Relaxed structures: P42/mnm CoGa3(001) on I-42m Cu2CdGeTe4(001)

1 cell of CoGa3(001) on 1 of Cu2CdGeTe4(001), with [010] along [100]; the film is strained by −0.1% and −0.1% in the plane and +0.3% along its normal. The learned potential PET-MAD placed the film on the substrate, for up to three pairs of terminations. DFT then relaxed up to 6 Å on each side of the interface, with the rest of the substrate held and the rest of the film rigid, and the same atoms of each slab alone.

The interface (4 Cd, 8 Co, 8 Cu, 24 Ga, 4 Ge and 16 Te atoms), relaxed in r2SCAN+rVV10:
64
Lattice="6.1527 0 0 0 6.1527 0 0 0 48" pbc="T T F"
Cu 3.08 0.031 6.998
Te 4.927 1.585 7.039
Te 1.264 4.595 7.04
Cd 3.074 3.067 8.614
Ge 6.15 6.15 8.73
Te 1.471 1.457 10.339
Te 4.674 4.692 10.337
Cu 3.076 0 11.672
Cu 0 3.076 11.672
Te 4.527 1.626 13.012
Te 1.626 4.527 13.012
Cd 0 0 14.656
Ge 3.076 3.076 14.656
Te 1.626 1.626 16.3
Te 4.527 4.527 16.3
Cu 3.076 0 17.641
Cu 0 3.076 17.641
Te 4.702 1.45 18.981
Te 1.45 4.702 18.981
Ge 0 0 20.625
Cd 3.076 3.076 20.625
Te 1.45 1.45 22.269
Te 4.702 4.702 22.269
Cu 3.076 0 23.61
Cu 0 3.076 23.61
Te 4.479 1.608 24.923
Te 1.687 4.535 24.968
Cd 5.929 5.953 26.548
Ge 3.356 3.288 26.645
Te 1.081 2.136 27.96
Cu 5.168 3.897 28.081
Te 3.586 5.88 28.929
Ga 0.771 5.358 29.694
Ga 4.08 2.368 29.781
Co 1.94 1.298 30.121
Co 0.131 3.153 30.081
Ga 2.05 3.263 31.439
Ga 0.009 1.217 31.464
Ga 5.046 4.372 31.635
Ga 3.102 0.131 31.761
Ga 4.12 2.224 33.135
Co 5.063 0.095 33.215
Co 3.161 4.343 33.206
Ga 1.023 5.274 33.151
Ga 5.061 4.336 34.744
Ga 3.179 0.074 34.776
Ga 0.092 1.276 34.857
Ga 1.98 3.158 34.855
Co 1.988 1.26 36.404
Ga 4.111 2.216 36.403
Co 0.078 3.175 36.402
Ga 1.041 5.29 36.403
Ga 0.088 1.272 37.945
Ga 1.984 3.162 37.94
Ga 3.154 0.098 38.075
Ga 5.058 4.34 38.068
Co 5.051 0.084 39.606
Co 3.167 4.352 39.607
Ga 4.104 2.218 39.684
Ga 1.028 5.285 39.664
Ga 3.016 0.224 41.021
Ga 0.201 1.368 41.011
Ga 1.859 3.072 41.023
Ga 5.193 4.211 41.036

The strained slab of P42/mnm CoGa3(001) alone (8 Co and 24 Ga atoms), relaxed in r2SCAN+rVV10:
32
Lattice="6.1527 0 0 0 6.1527 0 0 0 25.6" pbc="T T F"
Ga 4.104 2.17 7.16
Ga 1.026 5.247 7.16
Co 1.94 1.257 7.569
Co 0.113 3.084 7.569
Ga 0.001 1.145 8.847
Ga 2.054 3.198 8.844
Ga 3.178 0.019 8.983
Ga 5.027 4.322 8.982
Ga 4.103 2.171 10.48
Ga 1.026 5.245 10.479
Co 5.054 0.045 10.614
Co 3.152 4.295 10.614
Ga 3.143 0.054 12.115
Ga 5.062 4.289 12.117
Ga 0.068 1.209 12.272
Ga 1.986 3.126 12.269
Co 1.982 1.213 13.792
Ga 4.105 2.168 13.791
Co 0.072 3.127 13.79
Ga 1.035 5.243 13.791
Ga 0.082 1.224 15.333
Ga 1.979 3.115 15.328
Ga 3.148 0.05 15.463
Ga 5.052 4.292 15.456
Co 5.046 0.036 16.994
Co 3.162 4.304 16.995
Ga 4.098 2.17 17.072
Ga 1.022 5.238 17.052
Ga 3.01 0.177 18.409
Ga 0.196 1.321 18.399
Ga 1.853 3.024 18.411
Ga 5.187 4.163 18.424

The interface (4 Cd, 8 Co, 8 Cu, 24 Ga, 4 Ge and 16 Te atoms), relaxed in r2SCAN+rVV10:
64
Lattice="6.1527 0 0 0 6.1527 0 0 0 50.4" pbc="T T F"
Cu 3.08 0.031 7.397
Te 4.927 1.585 7.438
Te 1.264 4.595 7.44
Cd 3.074 3.067 9.013
Ge 6.15 6.15 9.129
Te 1.471 1.457 10.739
Te 4.674 4.692 10.736
Cu 3.076 0 12.071
Cu 0 3.076 12.071
Te 4.527 1.626 13.411
Te 1.626 4.527 13.411
Cd 0 0 15.055
Ge 3.076 3.076 15.055
Te 1.626 1.626 16.699
Te 4.527 4.527 16.699
Cu 3.076 0 18.04
Cu 0 3.076 18.04
Te 4.702 1.45 19.38
Te 1.45 4.702 19.38
Ge 0 0 21.024
Cd 3.076 3.076 21.024
Te 1.45 1.45 22.668
Te 4.702 4.702 22.668
Cu 3.076 0 24.009
Cu 0 3.076 24.009
Te 4.548 1.615 25.293
Te 1.645 4.517 25.402
Cd 6.054 6.1 26.945
Ge 3.057 2.932 27.048
Te 4.507 4.523 28.734
Te 1.321 1.649 28.785
Ga 2.62 5.812 30.305
Cu 0.524 3.579 30.391
Ga 5.154 1.879 31.03
Ga 2.591 2.653 31.829
Ga 5.756 5.514 31.815
Co 3.709 0.574 32.184
Co 1.752 4.766 32.193
Ga 1.696 0.565 33.524
Ga 3.707 4.722 33.524
Ga 0.569 3.586 33.781
Ga 4.805 1.672 33.892
Ga 2.709 2.663 35.246
Co 0.609 1.691 35.321
Co 4.825 3.631 35.318
Ga 5.799 5.727 35.253
Ga 4.857 1.721 36.863
Ga 0.568 3.591 36.873
Ga 3.653 4.809 36.949
Ga 1.781 0.52 36.954
Co 3.671 0.539 38.49
Co 1.761 4.78 38.478
Ga 2.728 2.664 38.558
Ga 5.783 5.736 38.573
Ga 1.741 0.563 40.002
Ga 3.605 4.802 40.081
Ga 4.812 1.668 40.249
Ga 0.632 3.636 40.204
Co 4.861 3.598 41.571
Co 0.635 1.657 41.717
Ga 2.809 2.627 42.037
Ga 5.298 5.861 42.001
Ga 1.711 5.964 42.728
Ga 0.547 3.665 43.034

The strained slab of P42/mnm CoGa3(001) alone (8 Co and 24 Ga atoms), relaxed in r2SCAN+rVV10:
32
Lattice="6.1527 0 0 0 6.1527 0 0 0 25.6" pbc="T T F"
Ga 3.595 4.747 6.711
Ga 4.797 2.45 7.005
Ga 2.261 2.554 7.677
Ga 5.906 5.788 7.674
Co 3.745 0.602 7.989
Co 1.788 4.806 8.165
Ga 1.756 0.605 9.431
Ga 3.726 4.79 9.516
Ga 0.537 3.569 9.613
Ga 4.83 1.669 9.74
Ga 2.725 2.691 11.114
Ga 5.856 5.721 11.11
Co 0.633 1.701 11.225
Co 4.861 3.621 11.234
Ga 1.811 0.523 12.844
Ga 4.888 1.724 12.753
Ga 0.598 3.594 12.763
Ga 3.684 4.812 12.839
Co 3.701 0.543 14.379
Ga 2.759 2.667 14.448
Co 1.791 4.784 14.368
Ga 5.813 5.739 14.462
Ga 1.771 0.566 15.891
Ga 3.635 4.805 15.971
Ga 4.842 1.672 16.139
Ga 0.662 3.639 16.094
Co 4.891 3.601 17.461
Co 0.665 1.661 17.606
Ga 2.839 2.631 17.927
Ga 5.328 5.864 17.891
Ga 1.741 5.968 18.618
Ga 0.577 3.668 18.924

The interface (4 Cd, 8 Co, 8 Cu, 24 Ga, 4 Ge and 16 Te atoms), relaxed in r2SCAN+rVV10:
64
Lattice="6.1527 0 0 0 6.1527 0 0 0 50.4" pbc="T T F"
Cu 3.08 0.031 7.611
Te 4.927 1.585 7.651
Te 1.264 4.595 7.653
Cd 3.074 3.067 9.226
Ge 6.15 6.15 9.342
Te 4.674 4.692 10.95
Te 1.471 1.457 10.952
Cu 3.076 0 12.284
Cu 0 3.076 12.284
Te 4.527 1.626 13.625
Te 1.626 4.527 13.625
Cd 0 0 15.269
Ge 3.076 3.076 15.269
Te 1.626 1.626 16.913
Te 4.527 4.527 16.913
Cu 3.076 0 18.253
Cu 0 3.076 18.253
Te 4.702 1.45 19.594
Te 1.45 4.702 19.594
Ge 0 0 21.238
Cd 3.076 3.076 21.238
Te 1.45 1.45 22.881
Te 4.702 4.702 22.881
Cu 3.076 0 24.222
Cu 0 3.076 24.222
Te 4.553 1.614 25.554
Te 1.626 4.525 25.563
Cd 0.097 0.045 27.218
Ge 3.1 3.086 27.213
Te 4.304 4.825 28.817
Te 1.56 1.74 28.96
Cu 0.101 3.574 30.011
Ga 1.326 5.163 31.238
Ga 5.857 1.62 31.389
Ga 4.331 3.66 31.513
Ga 3.284 0.869 31.646
Ga 1.98 2.897 32.725
Co 1.199 0.717 33.019
Co 3.09 4.961 33.014
Ga 5.259 5.809 32.996
Ga 1.184 4.905 34.492
Ga 3.057 0.71 34.56
Ga 0.001 1.905 34.654
Ga 4.209 3.778 34.712
Co 4.24 1.869 36.214
Ga 2.115 2.817 36.183
Co 0.01 3.794 36.21
Ga 5.227 5.917 36.18
Ga 3.056 0.687 37.837
Ga 6.138 1.901 37.758
Ga 4.272 3.766 37.762
Ga 1.193 4.966 37.848
Co 1.178 0.702 39.377
Co 3.075 4.96 39.377
Ga 2.123 2.832 39.457
Ga 5.199 5.913 39.453
Ga 3.058 0.692 40.973
Ga 1.186 4.969 40.969
Ga 0.067 1.818 41.119
Ga 4.194 3.843 41.11
Co 4.288 1.919 42.434
Co 6.117 3.746 42.437
Ga 2.127 2.837 42.815
Ga 5.204 5.911 42.817

The strained slab of P42/mnm CoGa3(001) alone (8 Co and 24 Ga atoms), relaxed in r2SCAN+rVV10:
32
Lattice="6.1527 0 0 0 6.1527 0 0 0 25.6" pbc="T T F"
Ga 3.007 0.923 7.16
Ga 0.202 2.453 7.228
Ga 4.108 3.279 7.25
Ga 1.292 4.813 7.16
Ga 5.224 5.945 8.197
Co 1.123 0.717 8.585
Co 3.173 5.019 8.59
Ga 2.144 2.869 8.92
Ga 3.157 0.688 10.121
Ga 1.143 5.055 10.126
Ga 6.075 1.88 10.233
Ga 4.368 3.861 10.242
Co 4.262 1.91 11.827
Ga 2.148 2.868 11.776
Co 0.034 3.829 11.825
Ga 5.228 5.947 11.831
Ga 3.077 0.724 13.448
Ga 0.006 1.937 13.37
Ga 4.293 3.803 13.374
Ga 1.213 5.003 13.46
Co 1.198 0.738 14.988
Co 3.096 4.996 14.988
Ga 2.143 2.868 15.068
Ga 5.22 5.949 15.065
Ga 3.079 0.729 16.584
Ga 1.207 5.006 16.581
Ga 0.087 1.855 16.731
Ga 4.215 3.879 16.721
Co 4.309 1.955 18.045
Co 6.138 3.783 18.048
Ga 2.148 2.873 18.426
Ga 5.225 5.947 18.429
